Relaxed surfaces of C7Si7N2Al2 (P3m1)

Miller indices refer to the conventional cell with roughly a = 3.1 Å, c = 22.7 Å. A slab's termination, or an adsorbate's site, needn't be the most stable one. Unless it was free, the lattice is the bulk crystal's, which may come from another functional.

A (0 1 -1 12) slab (14 Al, 49 C, 14 N and 49 Si atoms), relaxed in r2SCAN+rVV10 with the first 54 atoms held:
126
Lattice="3.0783 0 0 0 39.2131 0 0 0 23.3158" pbc="T T F"
C 0 4.351 10.043
Al 1.539 1.043 10.1
Si 1.539 5.423 10.068
C 0 8.701 10.053
Si 1.539 9.777 10.072
C 0 13.054 10.058
Si 1.539 14.13 10.077
C 0 17.408 10.063
Si 1.539 18.484 10.082
C 0 21.761 10.068
Si 1.539 22.837 10.087
C 0 26.115 10.073
Si 1.539 27.191 10.092
C 0 30.469 10.076
Si 1.539 31.543 10.098
Al 1.539 35.884 10.122
N 0 34.747 10.189
N 0 39.113 10.176
Al 0 3.218 11.642
C 1.539 6.526 11.585
Si 0 7.598 11.61
C 1.539 10.876 11.595
Si 0 11.952 11.614
C 1.539 15.229 11.6
Si 0 16.305 11.619
C 1.539 19.583 11.605
Si 0 20.659 11.624
C 1.539 23.936 11.61
Si 0 25.012 11.629
C 1.539 28.29 11.615
Si 0 29.365 11.634
C 1.539 32.644 11.618
Si 0 33.718 11.64
N 1.539 2.074 11.718
N 1.539 36.922 11.731
Al 0 38.059 11.663
C 0 8.7 13.127
C 0 13.051 13.137
C 0 17.404 13.142
C 0 21.757 13.147
Al 1.539 1.02 13.205
Al 1.539 5.393 13.183
Si 1.539 9.772 13.151
Si 1.539 14.126 13.155
Si 1.539 18.48 13.161
Si 1.539 22.833 13.165
C 0 26.111 13.152
Si 1.539 27.187 13.171
C 0 30.464 13.157
Si 1.539 31.54 13.176
C 0 34.819 13.16
Si 1.539 35.893 13.182
N 0 4.249 13.26
N 0 39.096 13.272
C 0 39.152 6.949
C 0 4.4 6.994
C 0 8.766 6.996
C 0 13.112 6.996
C 0 17.456 6.997
C 0 21.805 7.001
C 0 26.158 7.008
N 0 30.478 7.106
N 0 34.852 7.096
Si 1.539 0.809 7.214
Si 1.539 5.253 7.214
Si 1.539 9.613 7.22
Si 1.539 13.955 7.226
Si 1.539 18.296 7.23
Si 1.539 22.639 7.236
Si 1.539 26.98 7.237
Al 1.539 35.798 7.191
Al 1.539 31.351 7.252
C 1.539 2.173 8.445
Si 0 3.246 8.467
C 1.539 6.569 8.479
Si 0 7.625 8.476
C 1.539 10.925 8.499
Si 0 11.98 8.475
C 1.539 15.274 8.512
Si 0 16.33 8.476
C 1.539 19.622 8.517
Si 0 20.678 8.481
C 1.539 23.972 8.521
Si 0 25.025 8.487
C 1.539 28.346 8.503
Si 0 29.383 8.507
Al 0 33.739 8.546
N 1.539 32.616 8.623
N 1.539 36.956 8.641
Al 0 38.073 8.556
C 1.539 10.892 14.684
Si 0 11.909 14.723
C 1.539 15.26 14.712
Si 0 16.316 14.745
C 1.539 19.618 14.713
Si 0 20.677 14.748
C 1.539 23.971 14.716
C 1.539 28.323 14.714
C 1.539 32.675 14.711
C 1.539 37.027 14.712
N 1.539 2.093 14.824
Al 0 3.257 14.842
N 1.539 6.453 14.774
Al 0 7.55 14.79
Si 0 25.032 14.756
Si 0 29.387 14.766
Si 0 33.746 14.775
Si 0 38.093 14.782
Si 1.539 0.833 16.012
Si 1.539 13.915 15.984
Si 1.539 18.287 15.997
Si 1.539 22.64 16.001
Si 1.539 26.993 16.004
Si 1.539 31.345 16.004
Si 1.539 35.692 16.014
Al 1.539 5.231 16.146
Al 1.539 9.53 16.117
C 0 13.08 16.203
C 0 17.448 16.219
C 0 21.8 16.225
C 0 26.154 16.231
C 0 30.506 16.236
C 0 34.854 16.247
C 0 39.206 16.248
N 0 4.326 16.326
N 0 8.64 16.301

A (11-20) slab (14 Al, 49 C, 14 N and 49 Si atoms), relaxed in r2SCAN+rVV10:
126
Lattice="5.3317 0 0 0 22.6781 0 0 0 23.1548" pbc="T T F"
C 1.849 2.49 6.979
C 3.609 4.998 6.971
C 0.041 7.508 6.968
C 1.806 10.019 6.966
C 3.572 12.53 6.962
C 0.007 15.048 6.958
N 1.818 17.404 6.999
N 3.635 19.945 6.977
C 0.086 22.666 6.959
Al 3.428 18.212 7.105
Al 5.201 20.812 7.136
Si 1.659 0.732 7.219
Si 3.429 3.243 7.212
Si 5.189 5.753 7.206
Si 1.621 8.263 7.204
Si 3.386 10.771 7.203
Si 5.152 13.28 7.2
Si 1.6 15.756 7.205
Si 4.497 0.589 8.449
Si 2.697 5.632 8.448
Si 4.466 8.143 8.445
Si 0.903 10.653 8.443
Si 2.677 13.155 8.447
Si 4.453 15.665 8.45
Al 0.874 18.159 8.445
Al 2.685 20.675 8.434
C 4.506 2.482 8.486
Si 0.928 3.12 8.453
C 0.94 5 8.488
C 2.707 7.513 8.487
C 4.475 10.026 8.488
C 0.911 12.541 8.488
C 2.688 15.046 8.501
N 4.449 17.44 8.491
N 0.917 19.985 8.476
C 2.739 22.639 8.477
C 1.807 2.497 10.033
C 3.573 5.017 10.034
C 0.01 7.531 10.034
C 1.779 10.045 10.033
Si 3.556 10.656 10.05
C 3.55 12.556 10.036
Si 5.326 13.166 10.048
C 5.325 15.073 10.037
Si 1.768 15.673 10.049
N 1.771 17.455 10.033
Al 3.554 18.153 10.044
N 3.571 19.986 10.033
Al 0.02 20.694 10.048
C 0.036 22.666 10.033
Si 1.812 0.587 10.052
Si 3.582 3.115 10.054
Si 0.018 5.633 10.053
Si 1.786 8.147 10.05
Si 4.486 0.582 11.577
C 4.484 2.491 11.577
Si 0.928 3.103 11.577
C 0.92 5.005 11.577
Si 2.696 5.623 11.577
C 2.688 7.522 11.577
Si 4.465 8.137 11.577
C 4.458 10.035 11.577
Si 0.903 10.649 11.577
C 0.897 12.55 11.577
Si 2.675 13.158 11.577
C 2.67 15.067 11.577
Si 4.449 15.666 11.577
N 4.443 17.45 11.577
Al 0.892 18.148 11.577
N 0.91 19.981 11.577
Al 2.692 20.688 11.577
C 2.712 22.658 11.577
Si 1.812 0.587 13.103
C 1.807 2.497 13.122
Si 3.582 3.115 13.101
C 3.573 5.017 13.121
Si 0.018 5.633 13.102
C 0.01 7.531 13.121
Si 1.786 8.147 13.105
C 1.779 10.045 13.121
Si 3.556 10.656 13.105
C 3.55 12.556 13.119
Si 5.326 13.166 13.107
C 5.325 15.073 13.117
Si 1.768 15.673 13.106
N 1.771 17.455 13.122
Al 3.554 18.153 13.111
N 3.571 19.986 13.121
Al 0.02 20.694 13.107
C 0.036 22.666 13.122
Si 4.497 0.589 14.706
C 4.506 2.482 14.669
Si 0.928 3.12 14.701
C 0.94 5 14.667
Si 2.697 5.632 14.707
C 2.707 7.513 14.668
Si 4.466 8.143 14.71
C 4.475 10.026 14.667
Si 0.903 10.653 14.712
C 0.911 12.541 14.666
Si 2.677 13.155 14.707
C 2.688 15.046 14.654
Si 4.453 15.665 14.705
N 4.449 17.44 14.664
Al 0.874 18.159 14.71
N 0.917 19.985 14.679
Al 2.685 20.675 14.721
C 2.739 22.639 14.678
Si 1.659 0.732 15.935
Si 3.429 3.243 15.942
Si 5.189 5.753 15.949
Si 1.6 15.756 15.95
Si 1.621 8.263 15.951
Si 3.386 10.771 15.952
Si 5.152 13.28 15.955
Al 5.201 20.812 16.019
Al 3.428 18.212 16.05
C 1.849 2.49 16.176
C 3.609 4.998 16.183
C 0.041 7.508 16.186
C 1.806 10.019 16.189
C 3.572 12.53 16.193
C 0.007 15.048 16.197
N 1.818 17.404 16.155
N 3.635 19.945 16.178
C 0.086 22.666 16.196

A (11-21) slab (14 Al, 49 C, 14 N and 49 Si atoms), relaxed in r2SCAN+rVV10 with the first 46 atoms held:
126
Lattice="5.3317 0 0 2.6659 22.7303 0 0 0 24.54" pbc="T T F"
C 5.332 7.312 10.372
Si 1.777 7.917 10.413
C 1.777 9.819 10.542
Si 3.554 10.425 10.583
C 3.554 12.327 10.712
Si 5.332 12.933 10.753
C 5.332 14.837 10.882
Si 7.109 15.439 10.923
N 7.109 17.214 11.044
Al 3.554 17.925 11.092
N 3.554 19.743 11.215
Al 5.332 20.465 11.264
Si 4.443 0.288 11.438
C 5.332 22.42 11.397
C 4.443 2.191 11.567
Si 0.889 2.797 11.608
C 0.889 4.699 11.737
Si 2.666 5.305 11.778
C 2.666 7.207 11.907
Si 4.443 7.813 11.948
C 4.443 9.715 12.077
Si 6.22 10.321 12.119
C 6.22 12.223 12.248
Si 2.666 12.828 12.289
C 2.666 14.733 12.418
Si 4.443 15.335 12.459
N 4.443 17.11 12.579
Al 6.22 17.82 12.628
N 6.22 19.639 12.751
Al 2.666 20.361 12.8
C 2.666 22.315 12.933
Si 1.777 0.184 12.973
C 1.777 2.087 13.102
Si 3.554 2.693 13.143
C 3.554 4.595 13.273
Si 5.332 5.201 13.314
C 5.332 7.103 13.443
Si 1.777 7.709 13.484
C 1.777 9.611 13.613
Si 3.554 10.216 13.654
C 3.554 12.119 13.783
Si 5.332 12.724 13.824
C 5.332 14.629 13.954
Si 7.109 15.231 13.994
N 7.109 17.005 14.115
Al 3.554 17.716 14.163
C 3.548 4.799 7.095
Si 3.43 2.997 7.289
C 5.337 7.382 7.313
C 2.118 1.723 7.418
Si 5.132 5.603 7.379
C 1.784 9.951 7.471
Si 1.579 8.181 7.579
C 3.571 12.494 7.635
Si 3.364 10.72 7.752
C 5.355 15.041 7.801
Si 5.151 13.25 7.921
N 7.169 17.429 8.013
Si 6.945 15.75 8.098
N 3.619 20.005 8.136
C 2.622 0.347 8.173
Al 3.445 18.235 8.161
Al 5.107 20.994 8.311
C 4.609 2.379 8.533
Si 1.036 2.851 8.535
C 0.947 4.765 8.572
Si 2.673 5.46 8.604
Si 4.347 0.64 8.675
C 2.683 7.34 8.795
Si 4.441 7.991 8.813
C 4.46 9.877 8.978
Si 6.224 10.52 8.987
C 6.243 12.412 9.156
Si 2.683 13.033 9.16
C 2.7 14.937 9.339
Si 4.472 15.553 9.332
N 4.461 17.355 9.485
Al 6.207 18.091 9.482
N 6.195 19.989 9.577
Al 2.673 20.538 9.673
C 2.72 22.497 9.842
Si 1.792 0.481 9.976
C 1.819 2.309 10.111
Si 3.577 2.948 10.136
C 3.555 4.808 10.174
Si 5.342 5.405 10.237
N 3.541 19.553 14.29
Al 5.321 20.248 14.337
C 5.322 22.202 14.448
Si 4.427 0.087 14.485
C 4.459 1.96 14.591
Si 0.883 2.593 14.704
C 0.924 4.469 14.818
Si 2.701 5.053 14.941
C 2.705 6.954 14.998
Si 4.46 7.595 15.08
C 4.475 9.483 15.161
Si 6.237 10.107 15.248
C 6.251 11.998 15.334
Si 2.686 12.611 15.413
C 2.7 14.507 15.493
Si 4.464 15.125 15.581
N 4.457 16.906 15.66
Al 6.212 17.623 15.755
N 6.234 19.454 15.85
Al 2.657 20.172 15.96
C 2.683 22.144 16.022
Si 1.762 0.045 16.102
C 1.837 1.866 16.051
Si 3.542 2.473 16.194
Si 5.176 5.121 16.173
Si 1.617 7.631 16.324
C 3.628 4.306 16.359
C 5.368 6.87 16.506
Si 3.389 10.144 16.496
C 1.811 9.374 16.674
Si 5.161 12.655 16.67
Si 6.944 15.138 16.832
C 3.582 11.887 16.851
C 5.352 14.408 17.025
N 7.163 16.773 17.138
Al 3.434 17.608 17.09
Si 4.212 0.281 17.208
Al 5.202 20.23 17.245
N 3.639 19.332 17.33
C 5.412 22.08 17.5

A (0001) slab (2 Al, 7 C, 2 N and 7 Si atoms), relaxed in r2SCAN+rVV10 with the first 10 atoms held:
18
Lattice="3.0783 0 0 -1.5391 2.6659 0 0 0 34.6902" pbc="T T F"
C 0 0 11.987
Si 0 1.777 12.594
C 0 1.777 14.501
Si 1.539 0.889 15.108
C 1.539 0.889 17.015
Si 0 0 17.621
C 0 0 19.53
Si 0 1.777 20.134
N 0 1.777 21.912
Al 1.539 0.889 22.625
C 0 1.777 7.131
Si 1.539 0.889 7.496
C 1.539 0.889 9.491
Si 0 0 10.07
N 1.539 0.889 24.466
Al 0 0 25.156
C 0 0 27.185
Si 0 1.777 27.537

A (11-20) slab (22 Al, 77 C, 22 N and 77 Si atoms), relaxed in r2SCAN+rVV10 with the first 90 atoms held:
198
Lattice="5.3317 0 0 0 22.6781 0 0 0 29.3113" pbc="T T F"
C 2.666 0.002 11.577
Si 4.443 0.602 11.577
C 4.443 2.51 11.577
Si 0.889 3.117 11.577
C 0.889 5.024 11.577
Si 2.666 5.63 11.577
C 2.666 7.537 11.577
Si 4.443 8.144 11.577
C 4.443 10.051 11.577
Si 0.889 10.658 11.577
C 0.889 12.565 11.577
Si 2.666 13.171 11.577
C 2.666 15.08 11.577
Si 4.443 15.684 11.577
N 4.443 17.462 11.577
Al 0.889 18.175 11.577
N 0.889 19.998 11.577
Al 2.666 20.721 11.577
C 0 0.002 13.117
Si 1.777 0.602 13.117
C 1.777 2.51 13.117
Si 3.554 3.117 13.117
C 3.554 5.024 13.117
Si 0 5.63 13.117
C 0 7.537 13.117
Si 1.777 8.144 13.117
C 1.777 10.051 13.117
Si 3.554 10.658 13.117
C 3.554 12.565 13.117
Si 0 13.171 13.117
C 0 15.08 13.117
Si 1.777 15.684 13.117
N 1.777 17.462 13.117
Al 3.554 18.175 13.117
N 3.554 19.998 13.117
Al 0 20.721 13.117
C 2.666 0.002 14.656
Si 4.443 0.602 14.656
C 4.443 2.51 14.656
Si 0.889 3.117 14.656
C 0.889 5.024 14.656
Si 2.666 5.63 14.656
C 2.666 7.537 14.656
Si 4.443 8.144 14.656
C 4.443 10.051 14.656
Si 0.889 10.658 14.656
C 0.889 12.565 14.656
Si 2.666 13.171 14.656
C 2.666 15.08 14.656
Si 4.443 15.684 14.656
N 4.443 17.462 14.656
Al 0.889 18.175 14.656
N 0.889 19.998 14.656
Al 2.666 20.721 14.656
C 0 0.002 16.195
Si 1.777 0.602 16.195
C 1.777 2.51 16.195
Si 3.554 3.117 16.195
C 3.554 5.024 16.195
Si 0 5.63 16.195
C 0 7.537 16.195
Si 1.777 8.144 16.195
C 1.777 10.051 16.195
Si 3.554 10.658 16.195
C 3.554 12.565 16.195
Si 0 13.171 16.195
C 0 15.08 16.195
Si 1.777 15.684 16.195
N 1.777 17.462 16.195
Al 3.554 18.175 16.195
N 3.554 19.998 16.195
Al 0 20.721 16.195
C 2.666 0.002 17.734
Si 4.443 0.602 17.734
C 4.443 2.51 17.734
Si 0.889 3.117 17.734
C 0.889 5.024 17.734
Si 2.666 5.63 17.734
C 2.666 7.537 17.734
Si 4.443 8.144 17.734
C 4.443 10.051 17.734
Si 0.889 10.658 17.734
C 0.889 12.565 17.734
Si 2.666 13.171 17.734
C 2.666 15.08 17.734
Si 4.443 15.684 17.734
N 4.443 17.462 17.734
Al 0.889 18.175 17.734
N 0.889 19.998 17.734
Al 2.666 20.721 17.734
C 0.055 0.005 6.957
C 1.818 2.509 6.978
C 3.583 5.016 6.971
C 0.021 7.525 6.969
C 1.792 10.034 6.967
C 3.562 12.545 6.964
C 5.33 15.062 6.962
N 1.807 17.417 7.003
N 3.615 19.959 6.981
Al 3.416 18.227 7.108
Al 5.18 20.829 7.138
Si 1.627 0.75 7.217
Si 3.399 3.259 7.211
Si 5.163 5.768 7.205
Si 1.602 8.276 7.203
Si 3.373 10.784 7.202
Si 5.142 13.293 7.199
Si 1.592 15.769 7.205
Si 4.465 0.605 8.448
Si 2.672 5.647 8.448
Si 4.446 8.157 8.446
Si 0.889 10.667 8.444
Si 2.667 13.169 8.449
Al 0.863 18.175 8.447
Al 2.662 20.693 8.435
C 4.475 2.498 8.484
Si 0.897 3.135 8.454
C 0.913 5.017 8.487
C 2.687 7.529 8.487
C 4.461 10.041 8.488
C 0.902 12.555 8.488
C 2.681 15.06 8.502
Si 4.444 15.68 8.452
N 4.44 17.454 8.494
N 0.896 20 8.478
C 2.706 22.656 8.475
C 5.33 0.005 10.033
C 1.773 2.514 10.033
C 3.546 5.031 10.034
C 5.321 7.545 10.035
C 1.765 10.058 10.036
C 3.542 12.569 10.039
Si 5.319 13.179 10.049
C 5.319 15.086 10.041
N 1.765 17.469 10.037
Al 3.545 18.172 10.046
N 3.548 20.003 10.039
Al 5.328 20.713 10.05
Si 1.775 0.604 10.051
Si 3.548 3.129 10.054
Si 5.323 5.645 10.053
Si 1.768 8.158 10.052
Si 3.544 10.668 10.051
Si 1.764 15.688 10.052
C 5.33 0.005 19.278
Si 1.775 0.604 19.26
C 1.773 2.514 19.278
Si 3.548 3.129 19.258
C 3.546 5.031 19.277
Si 5.323 5.645 19.258
C 5.321 7.545 19.276
Si 1.768 8.158 19.26
C 1.765 10.058 19.276
Si 3.544 10.668 19.26
C 3.542 12.569 19.272
Si 5.319 13.179 19.262
C 5.319 15.086 19.27
Si 1.764 15.688 19.26
N 1.765 17.469 19.274
Al 3.545 18.172 19.265
N 3.548 20.003 19.273
Al 5.328 20.713 19.262
C 4.475 2.498 20.827
C 0.913 5.017 20.824
C 2.687 7.529 20.824
C 4.461 10.041 20.824
C 0.902 12.555 20.823
C 2.681 15.06 20.809
N 4.44 17.454 20.818
N 0.896 20 20.834
C 2.706 22.656 20.836
Si 4.465 0.605 20.863
Si 0.897 3.135 20.858
Si 2.672 5.647 20.863
Si 4.446 8.157 20.865
Si 0.889 10.667 20.867
Si 2.667 13.169 20.863
Si 4.444 15.68 20.859
Al 0.863 18.175 20.865
Al 2.662 20.693 20.876
Si 1.627 0.75 22.095
Si 3.399 3.259 22.101
Si 5.163 5.768 22.106
Si 1.602 8.276 22.108
Si 3.373 10.784 22.109
Si 5.142 13.293 22.112
Si 1.592 15.769 22.106
Al 3.416 18.227 22.204
Al 5.18 20.829 22.174
C 1.818 2.509 22.334
C 3.583 5.016 22.341
C 0.021 7.525 22.343
C 1.792 10.034 22.344
C 3.562 12.545 22.347
C 5.33 15.062 22.35
N 1.807 17.417 22.308
N 3.615 19.959 22.33
C 0.055 0.005 22.355
